Relaxed structures: Na3ScAs2

Hydrostatic pressure was applied to Na3ScAs2. The atoms and the lattice relaxed at each pressure.

Na3ScAs2 (Cmmm), at 2 GPa, relaxed in PBEsol:
{"group": "Cmmm", "cell": {"a": 8.366, "b": 11.001, "c": 3.561}, "sites": [["As", "4h", 0.2309, 0, 0.5], ["Na", "2b", 0, 0.5, 0], ["Na", "4f", 0.25, 0.25, 0.5], ["Sc", "2a", 0, 0, 0]]}

Na3ScAs2 (Cmmm), at 4 GPa, relaxed in PBEsol:
{"group": "Cmmm", "cell": {"a": 8.233, "b": 10.791, "c": 3.501}, "sites": [["As", "4h", 0.2336, 0, 0.5], ["Na", "2b", 0, 0.5, 0], ["Na", "4f", 0.25, 0.25, 0.5], ["Sc", "2a", 0, 0, 0]]}

Na3ScAs2 (Cmmm), at 8 GPa, relaxed in PBEsol:
{"group": "Cmmm", "cell": {"a": 8.035, "b": 10.474, "c": 3.408}, "sites": [["As", "4h", 0.2373, 0, 0.5], ["Na", "2b", 0, 0.5, 0], ["Na", "4f", 0.25, 0.25, 0.5], ["Sc", "2a", 0, 0, 0]]}
